Relaxed structures from a DFT study of the reaction O-MoCl4* + BH3 → O-MoHCl3* + BH2Cl (ligand swap with a co-reactant; following O-H* + MoCl5 → O-MoCl4* + HCl; the grafted Mo is bonded to one O of the surface) on α-cristobalite SiO2(101) with 4.9 single silanols per nm²

They can include metastable forms and reference structures, such as a clean host or a free molecule. Learned potentials proposed many of the starting structures, and made any amorphous part.

A slab (BCl4H18MoO64Si32, net moment 1 μB), relaxed in r2SCAN+rVV10 with the first 40 atoms held:
120
Lattice="12.8567 0 0 -2.0524 12.6918 0 0 0 25" pbc="T T F"
H 7.08 2.814 6
H 3.353 5.987 6
H -0.375 9.16 6
H 8.755 12.333 6
H 1.73 0.184 6.474
H 10.859 3.357 6.474
H 7.132 6.53 6.474
H 3.405 9.703 6.474
O 5.86 1.102 7.332
O 2.133 4.275 7.332
O 11.262 7.448 7.332
O 7.535 10.621 7.332
Si 6.589 2.542 7.355
Si 2.862 5.715 7.355
Si -0.866 8.888 7.355
Si 8.264 12.061 7.355
Si 2.254 0.294 7.843
O 9.266 0.518 7.774
Si 11.383 3.467 7.843
O 5.539 3.691 7.774
Si 7.656 6.64 7.843
O 1.812 6.864 7.774
Si 3.929 9.813 7.843
O 10.942 10.037 7.774
O 0 2.816 7.898
O 9.129 5.989 7.898
O 5.402 9.162 7.898
O 1.675 12.335 7.898
Si 5.232 0.017 8.345
O 2.383 1.84 8.29
Si 1.505 3.19 8.345
O 11.512 5.013 8.29
Si 10.634 6.363 8.345
O 7.785 8.186 8.29
Si 6.907 9.536 8.345
O 4.058 11.358 8.29
O 7.806 2.577 8.414
O 4.078 5.75 8.414
O 0.351 8.923 8.414
O 9.48 12.096 8.414
Si 1.648 8.063 8.85
Si 10.774 11.24 8.842
Si 9.108 1.718 8.855
O 10.408 2.675 8.863
Si 5.378 4.893 8.856
O 6.68 5.847 8.864
O 2.949 9.023 8.867
O -0.77 12.184 8.867
O 5.255 0.63 9.844
O 1.538 3.831 9.822
O 10.648 7.007 9.824
O 6.962 10.16 9.827
O 1.436 7.491 10.346
O 10.522 10.669 10.327
O 8.938 1.134 10.351
O 5.184 4.332 10.358
O 0.156 2.109 11.233
Si 4.651 0.394 11.318
Si 0.9 3.548 11.272
O 9.272 5.314 11.27
Si 10.024 6.746 11.289
O 5.497 8.505 11.253
Si 6.319 9.902 11.278
O 1.809 11.66 11.305
O -0.141 4.725 11.635
O 5.311 11.121 11.598
O 3.63 1.579 11.696
O 8.996 7.931 11.662
Si 11.064 10.834 11.835
Si 9.453 1.334 11.877
Si 5.708 4.522 11.883
Si 1.962 7.623 11.87
O -0.32 10.151 11.91
O 3.443 7.025 12.025
O 10.929 0.713 12.09
O 7.177 3.889 12.059
O 9.563 2.895 12.259
O 5.818 6.08 12.298
O 2.069 9.196 12.296
Si 1.19 10.532 12.256
O -1.594 12.382 12.257
O 5.818 0.372 12.435
Si 12.476 1.073 12.365
O 2.074 3.579 12.38
Si 8.714 4.265 12.379
O 11.222 6.771 12.375
Si 4.969 7.448 12.368
O 7.465 9.893 12.411
O 8.414 0.549 12.837
Si 3.397 2.753 12.798
O 4.681 3.729 12.85
Si -0.357 5.869 12.766
O 0.946 6.832 12.839
Si 8.802 9.066 12.812
O 10.067 10.074 12.833
Si 5.113 12.218 12.768
O -0.177 1.75 13.831
O 1.196 11.185 13.794
O 8.822 4.903 13.862
O 5.165 8.066 13.853
H 5.056 9.014 14.005
O 4.935 11.36 14.133
H 0.705 1.683 14.22
O 3.02 2.135 14.248
H 9.701 5.066 14.223
O -0.717 5.185 14.193
O 8.698 8.444 14.294
H -0.369 4.305 14.373
H 7.971 7.845 14.486
H 3.676 1.682 14.793
H 4.476 11.75 14.888
Cl -0.67 9.505 15.581
Mo 0.966 11.091 15.581
Cl 2.634 9.319 15.75
Cl 2.664 12.655 16.118
Cl -0.521 12.581 16.405
H 1.183 10.607 17.412
B 2.048 9.661 17.555
H 1.426 8.725 17.94
H 2.944 10.159 18.158

A slab (BCl4H18MoO64Si32, net moment 1 μB), relaxed in r2SCAN+rVV10 with the first 40 atoms held:
120
Lattice="12.8567 0 0 -2.0524 12.6918 0 0 0 25" pbc="T T F"
H 7.08 2.814 6
H 3.353 5.987 6
H -0.375 9.16 6
H 8.755 12.333 6
H 1.73 0.184 6.474
H 10.859 3.357 6.474
H 7.132 6.53 6.474
H 3.405 9.703 6.474
O 5.86 1.102 7.332
O 2.133 4.275 7.332
O 11.262 7.448 7.332
O 7.535 10.621 7.332
Si 6.589 2.542 7.355
Si 2.862 5.715 7.355
Si -0.866 8.888 7.355
Si 8.264 12.061 7.355
Si 2.254 0.294 7.843
O 9.266 0.518 7.774
Si 11.383 3.467 7.843
O 5.539 3.691 7.774
Si 7.656 6.64 7.843
O 1.812 6.864 7.774
Si 3.929 9.813 7.843
O 10.942 10.037 7.774
O 0 2.816 7.898
O 9.129 5.989 7.898
O 5.402 9.162 7.898
O 1.675 12.335 7.898
Si 5.232 0.017 8.345
O 2.383 1.84 8.29
Si 1.505 3.19 8.345
O 11.512 5.013 8.29
Si 10.634 6.363 8.345
O 7.785 8.186 8.29
Si 6.907 9.536 8.345
O 4.058 11.358 8.29
O 7.806 2.577 8.414
O 4.078 5.75 8.414
O 0.351 8.923 8.414
O 9.48 12.096 8.414
Si 1.648 8.062 8.846
Si 10.776 11.24 8.845
Si 9.108 1.718 8.855
O 10.408 2.676 8.863
Si 5.377 4.893 8.857
O 6.68 5.847 8.864
O 2.948 9.023 8.868
O -0.77 12.186 8.866
O 5.251 0.637 9.841
O 1.536 3.846 9.815
O 10.647 7.009 9.823
O 6.948 10.163 9.828
O 1.431 7.465 10.33
O 10.549 10.671 10.337
O 8.945 1.135 10.352
O 5.184 4.332 10.36
O 0.157 2.125 11.221
Si 4.648 0.41 11.317
Si 0.892 3.567 11.262
O 9.255 5.338 11.281
Si 10.021 6.764 11.29
O 5.495 8.513 11.268
Si 6.313 9.912 11.285
O 1.807 11.676 11.313
O -0.156 4.737 11.627
O 5.303 11.128 11.618
O 3.623 1.594 11.693
O 9.005 7.961 11.657
Si 1.966 7.609 11.848
Si 9.455 1.35 11.878
Si 5.705 4.524 11.886
Si 11.074 10.853 11.851
O 3.446 7.008 12.005
O -0.31 10.179 11.974
O 10.932 0.734 12.105
O 7.173 3.887 12.064
O 9.565 2.913 12.246
O 2.085 9.188 12.234
O 5.825 6.082 12.296
Si 1.219 10.531 12.261
O -1.593 12.405 12.257
O 5.82 0.399 12.426
Si 12.48 1.098 12.363
O 2.07 3.608 12.365
Si 8.707 4.277 12.382
O 11.22 6.786 12.375
Si 4.964 7.443 12.369
O 7.469 9.914 12.408
O 8.414 0.57 12.838
Si 3.382 2.77 12.791
Si -0.36 5.88 12.761
O 0.949 6.834 12.828
Si 8.804 9.088 12.812
O 10.069 10.098 12.846
Si 5.11 12.243 12.771
O 4.674 3.736 12.854
O -0.157 1.784 13.823
O 1.364 11.104 13.824
O 8.813 4.901 13.871
O 5.147 8.046 13.862
H 4.97 8.978 14.035
O 4.919 11.407 14.15
H 0.752 1.794 14.158
O 2.965 2.156 14.232
H 9.692 5.08 14.227
O -0.72 5.2 14.19
O 8.69 8.457 14.29
H -0.371 4.322 14.375
H 7.941 7.887 14.483
H 3.579 1.646 14.777
H 4.557 11.844 14.928
Cl -0.037 9.007 15.595
Mo 1.282 10.867 15.609
Cl -0.721 12.218 15.851
Cl 4.623 0.084 16.149
Cl 2.984 9.616 16.409
H 0.812 10.966 17.468
B -0.249 11.663 17.648
H -1.078 10.903 18.031
H 0.1 12.625 18.254

A slab (BCl4H18MoO64Si32, net moment 1 μB), relaxed in r2SCAN+rVV10 with the first 40 atoms held:
120
Lattice="12.8567 0 0 -2.0524 12.6918 0 0 0 25" pbc="T T F"
H 7.08 2.814 6
H 3.353 5.987 6
H -0.375 9.16 6
H 8.755 12.333 6
H 1.73 0.184 6.474
H 10.859 3.357 6.474
H 7.132 6.53 6.474
H 3.405 9.703 6.474
O 5.86 1.102 7.332
O 2.133 4.275 7.332
O 11.262 7.448 7.332
O 7.535 10.621 7.332
Si 6.589 2.542 7.355
Si 2.862 5.715 7.355
Si -0.866 8.888 7.355
Si 8.264 12.061 7.355
Si 2.254 0.294 7.843
O 9.266 0.518 7.774
Si 11.383 3.467 7.843
O 5.539 3.691 7.774
Si 7.656 6.64 7.843
O 1.812 6.864 7.774
Si 3.929 9.813 7.843
O 10.942 10.037 7.774
O 0 2.816 7.898
O 9.129 5.989 7.898
O 5.402 9.162 7.898
O 1.675 12.335 7.898
Si 5.232 0.017 8.345
O 2.383 1.84 8.29
Si 1.505 3.19 8.345
O 11.512 5.013 8.29
Si 10.634 6.363 8.345
O 7.785 8.186 8.29
Si 6.907 9.536 8.345
O 4.058 11.358 8.29
O 7.806 2.577 8.414
O 4.078 5.75 8.414
O 0.351 8.923 8.414
O 9.48 12.096 8.414
Si 1.648 8.063 8.848
Si 10.776 11.24 8.843
Si 9.108 1.718 8.854
O 10.408 2.675 8.863
Si 5.378 4.893 8.855
O 6.68 5.847 8.863
O 2.949 9.023 8.867
O -0.77 12.186 8.867
O 5.249 0.629 9.845
O 1.535 3.838 9.819
O 10.647 7.008 9.824
O 6.955 10.162 9.827
O 8.938 1.133 10.349
O 1.438 7.481 10.34
O 10.54 10.668 10.331
O 5.186 4.33 10.357
O 0.154 2.121 11.234
Si 4.648 0.405 11.323
Si 0.896 3.559 11.269
O 9.266 5.331 11.282
Si 10.024 6.76 11.292
O 5.491 8.516 11.26
Si 6.312 9.912 11.279
O 1.803 11.671 11.32
O -0.15 4.733 11.63
O 5.305 11.134 11.598
O 3.629 1.592 11.7
O 9.002 7.952 11.66
Si 11.07 10.847 11.843
Si 9.455 1.342 11.873
Si 5.712 4.525 11.88
Si 1.968 7.617 11.861
O 3.448 7.02 12.019
O -0.317 10.165 11.956
O 10.93 0.719 12.087
O 7.179 3.887 12.059
O 9.571 2.905 12.245
O 5.831 6.085 12.284
O 2.075 9.192 12.274
Si 1.204 10.532 12.271
O -1.591 12.396 12.254
O 5.819 0.387 12.435
Si 12.475 1.084 12.366
O 2.075 3.601 12.371
Si 8.714 4.269 12.381
O 11.225 6.787 12.375
Si 4.972 7.446 12.368
O 7.464 9.911 12.406
O 8.414 0.566 12.836
Si 3.393 2.771 12.796
Si -0.357 5.876 12.762
O 0.952 6.83 12.833
Si 8.798 9.084 12.81
O 10.065 10.091 12.838
Si 5.115 12.234 12.766
O 4.681 3.741 12.851
O -0.18 1.76 13.832
O 1.304 11.168 13.815
O 8.82 4.889 13.872
O 5.179 8.046 13.859
H 4.962 8.968 14.045
O 4.944 11.376 14.131
H 0.692 1.665 14.237
O 3.002 2.165 14.247
H 9.698 5.066 14.228
O -0.72 5.199 14.192
O 8.686 8.459 14.291
H -0.36 4.326 14.382
H 7.911 7.929 14.497
H 3.646 1.711 14.802
H 4.575 11.784 14.922
Cl -0.406 9.183 15.095
Mo 1.194 11.039 15.609
Cl 4.72 0.062 16.158
Cl 2.858 9.572 16.163
Cl -0.51 12.429 16.228
B -0.3 9.245 16.975
H 0.542 10.231 17.155
H 0.298 8.308 17.398
H -1.308 9.672 17.44

A slab (Cl3H16MoO64Si32, net moment 1 μB), relaxed in r2SCAN+rVV10 with the first 40 atoms held:
116
Lattice="12.8567 0 0 -2.0524 12.6918 0 0 0 25" pbc="T T F"
H 7.08 2.814 6
H 3.353 5.987 6
H -0.375 9.16 6
H 8.755 12.333 6
H 1.73 0.184 6.474
H 10.859 3.357 6.474
H 7.132 6.53 6.474
H 3.405 9.703 6.474
O 5.86 1.102 7.332
O 2.133 4.275 7.332
O 11.262 7.448 7.332
O 7.535 10.621 7.332
Si 6.589 2.542 7.355
Si 2.862 5.715 7.355
Si -0.866 8.888 7.355
Si 8.264 12.061 7.355
Si 2.254 0.294 7.843
O 9.266 0.518 7.774
Si 11.383 3.467 7.843
O 5.539 3.691 7.774
Si 7.656 6.64 7.843
O 1.812 6.864 7.774
Si 3.929 9.813 7.843
O 10.942 10.037 7.774
O 0 2.816 7.898
O 9.129 5.989 7.898
O 5.402 9.162 7.898
O 1.675 12.335 7.898
Si 5.232 0.017 8.345
O 2.383 1.84 8.29
Si 1.505 3.19 8.345
O 11.512 5.013 8.29
Si 10.634 6.363 8.345
O 7.785 8.186 8.29
Si 6.907 9.536 8.345
O 4.058 11.358 8.29
O 7.806 2.577 8.414
O 4.078 5.75 8.414
O 0.351 8.923 8.414
O 9.48 12.096 8.414
Si 1.648 8.063 8.848
Si 10.776 11.241 8.845
Si 9.105 1.718 8.852
O 10.408 2.672 8.864
Si 5.379 4.893 8.854
O 6.68 5.849 8.863
O 2.949 9.022 8.867
O -0.769 12.186 8.867
O 5.26 0.637 9.84
O 1.541 3.817 9.828
O 10.652 7.006 9.825
O 6.952 10.167 9.827
O 8.907 1.131 10.342
O 1.434 7.479 10.339
O 10.548 10.682 10.341
O 5.192 4.329 10.354
O 5.509 8.495 11.248
Si 4.655 0.401 11.312
O 0.146 2.113 11.255
Si 0.91 3.541 11.284
O 9.295 5.302 11.274
Si 10.038 6.74 11.293
Si 6.321 9.896 11.282
O 1.82 11.662 11.292
O -0.123 4.728 11.637
O 5.301 11.099 11.631
O 3.63 1.582 11.689
O 9.005 7.92 11.669
Si 9.446 1.318 11.859
Si 5.726 4.518 11.874
Si 1.972 7.617 11.857
Si 11.075 10.841 11.857
O 10.919 0.676 12.018
O 7.195 3.882 12.047
O 3.453 7.014 12.005
O -0.304 10.177 11.964
O 9.578 2.875 12.251
O 5.837 6.075 12.289
O 2.086 9.192 12.266
Si 1.222 10.537 12.261
O -1.604 12.386 12.306
O 5.824 0.383 12.426
Si 12.445 1.069 12.365
O 2.086 3.57 12.39
Si 8.732 4.248 12.375
O 11.237 6.77 12.377
Si 4.976 7.436 12.357
O 7.478 9.89 12.404
O 8.419 0.539 12.837
Si 3.416 2.752 12.802
O 4.7 3.729 12.841
Si -0.34 5.869 12.769
O 0.96 6.837 12.84
Si 8.808 9.058 12.813
O 10.078 10.061 12.842
Si 5.108 12.221 12.777
O -0.275 1.772 13.825
O 5.165 8.048 13.847
O 1.343 11.178 13.8
O 8.837 4.875 13.863
H 5.002 8.984 14.011
H 9.716 5.044 14.223
O -0.694 5.181 14.196
O 4.907 11.397 14.162
O 3.1 2.128 14.258
O 8.689 8.441 14.296
H 0.367 1.409 14.445
H -0.34 4.302 14.366
H 7.941 7.867 14.487
H 3.806 1.824 14.839
H 4.521 11.841 14.926
Mo 0.959 11.315 15.541
Cl -0.447 9.561 15.816
Cl 1.434 0.061 16.337
Cl 4.693 0.08 16.266
H 1.874 10.346 16.542

A slab (Cl3H16MoO64Si32, net moment 1 μB), relaxed in r2SCAN+rVV10 with the first 40 atoms held:
116
Lattice="12.8567 0 0 -2.0524 12.6918 0 0 0 25" pbc="T T F"
H 7.08 2.814 6
H 3.353 5.987 6
H -0.375 9.16 6
H 8.755 12.333 6
H 1.73 0.184 6.474
H 10.859 3.357 6.474
H 7.132 6.53 6.474
H 3.405 9.703 6.474
O 5.86 1.102 7.332
O 2.133 4.275 7.332
O 11.262 7.448 7.332
O 7.535 10.621 7.332
Si 6.589 2.542 7.355
Si 2.862 5.715 7.355
Si -0.866 8.888 7.355
Si 8.264 12.061 7.355
Si 2.254 0.294 7.843
O 9.266 0.518 7.774
Si 11.383 3.467 7.843
O 5.539 3.691 7.774
Si 7.656 6.64 7.843
O 1.812 6.864 7.774
Si 3.929 9.813 7.843
O 10.942 10.037 7.774
O 0 2.816 7.898
O 9.129 5.989 7.898
O 5.402 9.162 7.898
O 1.675 12.335 7.898
Si 5.232 0.017 8.345
O 2.383 1.84 8.29
Si 1.505 3.19 8.345
O 11.512 5.013 8.29
Si 10.634 6.363 8.345
O 7.785 8.186 8.29
Si 6.907 9.536 8.345
O 4.058 11.358 8.29
O 7.806 2.577 8.414
O 4.078 5.75 8.414
O 0.351 8.923 8.414
O 9.48 12.096 8.414
Si 1.645 8.063 8.844
Si 9.104 1.717 8.862
O 10.407 2.671 8.865
Si 5.378 4.895 8.858
O 6.682 5.847 8.864
O 2.951 9.017 8.868
Si 10.784 11.239 8.853
O -0.774 12.199 8.862
O 5.226 0.675 9.82
O 1.523 3.835 9.819
O 10.635 6.998 9.827
O 6.976 10.164 9.824
O 1.401 7.466 10.323
O 8.905 1.149 10.367
O 5.179 4.368 10.374
O 10.645 10.662 10.355
O 0.037 2.183 11.226
O 5.503 8.494 11.217
Si 4.575 0.451 11.274
Si 0.832 3.594 11.252
O 9.23 5.321 11.28
Si 9.985 6.757 11.282
Si 6.303 9.903 11.259
O 1.742 11.718 11.26
O 5.266 11.116 11.532
O -0.179 4.807 11.579
O 8.96 7.958 11.628
O 3.572 1.65 11.654
Si 1.91 7.655 11.842
Si 9.369 1.33 11.914
Si 5.648 4.573 11.914
Si 11.092 10.897 11.897
O 3.385 7.026 12.008
O 10.853 0.745 12.146
O 7.115 3.953 12.139
O 2.066 9.228 12.192
O -0.288 10.3 12.204
O -1.658 12.469 12.248
O 9.448 2.888 12.322
O 5.756 6.13 12.348
Si 4.894 7.495 12.336
Si 1.28 10.619 12.349
O 5.767 0.435 12.366
Si 12.399 1.141 12.374
O 1.987 3.614 12.38
Si 8.664 4.298 12.412
O 11.163 6.801 12.389
O 7.427 9.914 12.416
Si -0.397 5.911 12.747
Si 4.999 12.212 12.685
Si 3.319 2.796 12.783
O 0.89 6.895 12.834
Si 8.783 9.088 12.787
O 10.02 10.13 12.818
O 8.336 0.485 12.851
O 4.594 3.785 12.854
O 5.004 8.338 13.728
O -0.23 1.833 13.831
O 1.692 11.24 13.816
O 8.84 4.986 13.874
H 4.929 10.43 14.048
O 4.558 11.33 14.017
H 0.657 1.758 14.207
O 2.943 2.153 14.22
H 9.739 5.042 14.225
O -0.742 5.179 14.155
H -0.388 4.296 14.307
H 8.352 7.524 14.326
O 8.682 8.423 14.251
H 4.379 8.17 14.448
H 3.636 1.783 14.786
Mo 2.551 11.324 15.458
Cl 2.708 9.03 15.83
Cl 5.327 0.785 15.867
H 4.052 11.085 16.162
Cl 0.91 11.48 16.977

A slab (Cl3H16MoO64Si32, net moment 1 μB), relaxed in r2SCAN+rVV10 with the first 40 atoms held:
116
Lattice="12.8567 0 0 -2.0524 12.6918 0 0 0 25" pbc="T T F"
H 7.08 2.814 6
H 3.353 5.987 6
H -0.375 9.16 6
H 8.755 12.333 6
H 1.73 0.184 6.474
H 10.859 3.357 6.474
H 7.132 6.53 6.474
H 3.405 9.703 6.474
O 5.86 1.102 7.332
O 2.133 4.275 7.332
O 11.262 7.448 7.332
O 7.535 10.621 7.332
Si 6.589 2.542 7.355
Si 2.862 5.715 7.355
Si -0.866 8.888 7.355
Si 8.264 12.061 7.355
Si 2.254 0.294 7.843
O 9.266 0.518 7.774
Si 11.383 3.467 7.843
O 5.539 3.691 7.774
Si 7.656 6.64 7.843
O 1.812 6.864 7.774
Si 3.929 9.813 7.843
O 10.942 10.037 7.774
O 0 2.816 7.898
O 9.129 5.989 7.898
O 5.402 9.162 7.898
O 1.675 12.335 7.898
Si 5.232 0.017 8.345
O 2.383 1.84 8.29
Si 1.505 3.19 8.345
O 11.512 5.013 8.29
Si 10.634 6.363 8.345
O 7.785 8.186 8.29
Si 6.907 9.536 8.345
O 4.058 11.358 8.29
O 7.806 2.577 8.414
O 4.078 5.75 8.414
O 0.351 8.923 8.414
O 9.48 12.096 8.414
Si 1.649 8.064 8.85
Si 10.775 11.239 8.843
Si 9.108 1.718 8.854
O 10.408 2.676 8.863
Si 5.377 4.892 8.855
O 6.68 5.847 8.864
O 2.95 9.023 8.867
O -0.77 12.185 8.867
O 5.258 0.639 9.84
O 1.539 3.834 9.821
O 10.642 7.005 9.826
O 6.953 10.165 9.824
O 8.94 1.131 10.349
O 1.445 7.496 10.349
O 10.531 10.664 10.33
O 5.179 4.327 10.355
O 0.142 2.121 11.226
Si 4.649 0.397 11.311
Si 0.893 3.555 11.268
O 9.257 5.333 11.29
Si 10.019 6.76 11.295
O 5.504 8.508 11.265
Si 6.314 9.911 11.277
O 1.811 11.66 11.28
O -0.141 4.738 11.63
O 5.297 11.125 11.594
O 3.622 1.577 11.692
O 9.002 7.954 11.666
Si 11.069 10.841 11.839
Si 9.45 1.342 11.875
Si 5.705 4.514 11.879
Si 1.967 7.632 11.874
O -0.314 10.167 11.934
O 3.449 7.039 12.04
O 10.924 0.719 12.1
O 7.172 3.874 12.05
O 9.565 2.904 12.245
O -1.597 12.393 12.242
O 5.823 6.072 12.287
O 2.072 9.205 12.302
Si 1.201 10.547 12.255
O 5.811 0.374 12.432
Si 12.472 1.082 12.36
O 2.065 3.575 12.38
Si 8.703 4.266 12.383
O 11.221 6.781 12.376
Si 4.981 7.443 12.375
O 7.472 9.929 12.397
O 8.405 0.564 12.834
Si 3.389 2.75 12.794
O 4.674 3.725 12.847
Si -0.356 5.879 12.765
O 0.947 6.842 12.839
Si 8.796 9.091 12.813
O 10.076 10.082 12.845
Si 5.111 12.226 12.761
O -0.168 1.753 13.827
O 1.252 11.236 13.779
O 8.79 4.876 13.877
O 5.213 8.041 13.864
H 4.973 8.955 14.063
O 4.944 11.361 14.124
H 0.731 1.731 14.181
O 3.012 2.127 14.244
H 9.658 5.096 14.233
O -0.712 5.193 14.192
O 8.647 8.473 14.292
H -0.375 4.309 14.366
H 7.814 8.044 14.51
H 3.682 1.695 14.79
H 4.673 11.794 14.941
Mo 1.43 11.006 15.548
Cl -0.225 9.52 15.973
Cl 4.851 0.126 16.135
Cl 2.993 9.608 16.401
H 0.42 11.946 16.483

A slab (Cl3H16MoO64Si32, net moment 1 μB), relaxed in r2SCAN+rVV10 with the first 40 atoms held:
116
Lattice="12.8567 0 0 -2.0524 12.6918 0 0 0 25" pbc="T T F"
H 7.08 2.814 6
H 3.353 5.987 6
H -0.375 9.16 6
H 8.755 12.333 6
H 1.73 0.184 6.474
H 10.859 3.357 6.474
H 7.132 6.53 6.474
H 3.405 9.703 6.474
O 5.86 1.102 7.332
O 2.133 4.275 7.332
O 11.262 7.448 7.332
O 7.535 10.621 7.332
Si 6.589 2.542 7.355
Si 2.862 5.715 7.355
Si -0.866 8.888 7.355
Si 8.264 12.061 7.355
Si 2.254 0.294 7.843
O 9.266 0.518 7.774
Si 11.383 3.467 7.843
O 5.539 3.691 7.774
Si 7.656 6.64 7.843
O 1.812 6.864 7.774
Si 3.929 9.813 7.843
O 10.942 10.037 7.774
O 0 2.816 7.898
O 9.129 5.989 7.898
O 5.402 9.162 7.898
O 1.675 12.335 7.898
Si 5.232 0.017 8.345
O 2.383 1.84 8.29
Si 1.505 3.19 8.345
O 11.512 5.013 8.29
Si 10.634 6.363 8.345
O 7.785 8.186 8.29
Si 6.907 9.536 8.345
O 4.058 11.358 8.29
O 7.806 2.577 8.414
O 4.078 5.75 8.414
O 0.351 8.923 8.414
O 9.48 12.096 8.414
Si 1.649 8.063 8.849
Si 10.774 11.24 8.843
Si 9.107 1.718 8.853
O 10.408 2.675 8.863
Si 5.378 4.893 8.854
O 6.68 5.849 8.863
O 2.948 9.024 8.867
O -0.769 12.184 8.867
O 1.542 3.832 9.821
O 10.652 7.014 9.821
O 6.953 10.171 9.823
O 5.244 0.616 9.85
O 8.935 1.134 10.348
O 1.448 7.482 10.343
O 10.526 10.669 10.33
O 5.194 4.329 10.355
Si 4.662 0.422 11.34
O 0.176 2.121 11.255
Si 0.915 3.561 11.279
O 9.28 5.334 11.277
Si 10.034 6.764 11.29
O 5.493 8.537 11.269
Si 6.32 9.929 11.281
O 1.813 11.695 11.401
O -0.129 4.738 11.634
O 5.316 11.152 11.605
O 3.654 1.623 11.699
O 9.01 7.953 11.662
Si 11.079 10.835 11.835
Si 9.475 1.346 11.863
Si 5.735 4.538 11.871
Si 1.981 7.623 11.863
O -0.307 10.151 11.907
O 7.198 3.889 12.048
O 3.462 7.025 12.025
O 10.947 0.711 12.055
O 9.597 2.909 12.231
O 5.86 6.101 12.259
O 2.091 9.198 12.275
Si 1.196 10.522 12.295
O -1.577 12.383 12.255
O 5.849 0.424 12.435
Si 12.487 1.07 12.367
O 2.094 3.61 12.381
Si 8.733 4.269 12.374
O 11.236 6.787 12.371
Si 4.987 7.452 12.366
O 7.484 9.929 12.395
O 8.443 0.58 12.845
Si 3.423 2.796 12.803
Si -0.344 5.883 12.763
O 0.961 6.843 12.839
Si 8.806 9.088 12.809
O 10.089 10.076 12.846
Si 5.137 12.258 12.768
O 4.704 3.775 12.856
O -0.195 1.729 13.842
O 8.835 4.88 13.868
O 5.205 8.034 13.864
O 1.17 11.052 13.88
H 4.96 8.943 14.071
O 4.955 11.403 14.134
H 9.711 5.061 14.228
O -0.708 5.207 14.193
H 0.623 1.544 14.319
O 3.076 2.177 14.257
O 8.665 8.467 14.289
H -0.321 4.351 14.401
H 7.865 7.972 14.49
H 3.769 1.887 14.861
H 4.725 11.843 14.959
Mo 1.43 11.324 15.625
Cl 4.96 0.312 16.235
Cl 2.97 9.777 16.286
Cl -0.311 12.619 16.341
H 0.555 10.3 16.598

A slab (Cl3H16MoO64Si32, net moment 1 μB), relaxed in r2SCAN+rVV10 with the first 40 atoms held:
116
Lattice="12.8567 0 0 -2.0524 12.6918 0 0 0 25" pbc="T T F"
H 7.08 2.814 6
H 3.353 5.987 6
H -0.375 9.16 6
H 8.755 12.333 6
H 1.73 0.184 6.474
H 10.859 3.357 6.474
H 7.132 6.53 6.474
H 3.405 9.703 6.474
O 5.86 1.102 7.332
O 2.133 4.275 7.332
O 11.262 7.448 7.332
O 7.535 10.621 7.332
Si 6.589 2.542 7.355
Si 2.862 5.715 7.355
Si -0.866 8.888 7.355
Si 8.264 12.061 7.355
Si 2.254 0.294 7.843
O 9.266 0.518 7.774
Si 11.383 3.467 7.843
O 5.539 3.691 7.774
Si 7.656 6.64 7.843
O 1.812 6.864 7.774
Si 3.929 9.813 7.843
O 10.942 10.037 7.774
O 0 2.816 7.898
O 9.129 5.989 7.898
O 5.402 9.162 7.898
O 1.675 12.335 7.898
Si 5.232 0.017 8.345
O 2.383 1.84 8.29
Si 1.505 3.19 8.345
O 11.512 5.013 8.29
Si 10.634 6.363 8.345
O 7.785 8.186 8.29
Si 6.907 9.536 8.345
O 4.058 11.358 8.29
O 7.806 2.577 8.414
O 4.078 5.75 8.414
O 0.351 8.923 8.414
O 9.48 12.096 8.414
Si 1.649 8.063 8.849
Si 10.774 11.24 8.843
Si 9.108 1.719 8.853
O 10.409 2.675 8.863
Si 5.378 4.894 8.854
O 6.68 5.849 8.863
O 2.948 9.024 8.867
O -0.769 12.184 8.867
O 1.544 3.835 9.82
O 10.654 7.014 9.821
O 6.951 10.169 9.824
O 5.242 0.616 9.85
O 8.937 1.136 10.349
O 1.444 7.482 10.343
O 10.526 10.671 10.331
O 5.194 4.33 10.356
O 0.175 2.119 11.245
Si 4.66 0.421 11.339
Si 0.912 3.56 11.274
O 9.273 5.336 11.272
Si 10.031 6.763 11.288
O 5.488 8.538 11.271
Si 6.318 9.928 11.283
O 1.812 11.692 11.399
O -0.135 4.735 11.628
O 5.316 11.153 11.608
O 3.649 1.621 11.699
O 9.01 7.954 11.657
Si 11.076 10.838 11.837
Si 9.473 1.35 11.865
Si 5.731 4.54 11.874
Si 1.975 7.621 11.863
O -0.31 10.154 11.91
O 3.456 7.022 12.023
O 10.945 0.718 12.064
O 7.194 3.893 12.056
O 9.593 2.913 12.232
O 5.853 6.102 12.262
O 2.086 9.195 12.277
Si 1.194 10.522 12.296
O -1.58 12.385 12.256
O 5.847 0.425 12.433
Si 12.488 1.075 12.365
O 2.088 3.61 12.378
Si 8.73 4.273 12.374
O 11.231 6.782 12.372
Si 4.98 7.453 12.367
O 7.481 9.925 12.397
O 8.44 0.584 12.845
Si 3.417 2.795 12.801
Si -0.348 5.876 12.76
O 0.956 6.839 12.837
Si 8.806 9.085 12.808
O 10.085 10.078 12.846
Si 5.134 12.261 12.769
O 4.698 3.773 12.855
O -0.186 1.743 13.836
O 8.84 4.89 13.866
O 5.191 8.035 13.865
O 1.174 11.054 13.88
H 4.959 8.949 14.07
O 4.951 11.41 14.137
H 9.719 5.064 14.223
O -0.709 5.192 14.187
H 0.648 1.584 14.295
O 3.062 2.178 14.254
O 8.671 8.456 14.284
H -0.346 4.32 14.373
H 7.896 7.919 14.474
H 3.75 1.882 14.861
H 4.713 11.855 14.958
Mo 1.429 11.325 15.626
Cl 4.95 0.32 16.237
Cl 2.974 9.785 16.292
Cl -0.319 12.611 16.339
H 0.558 10.296 16.599
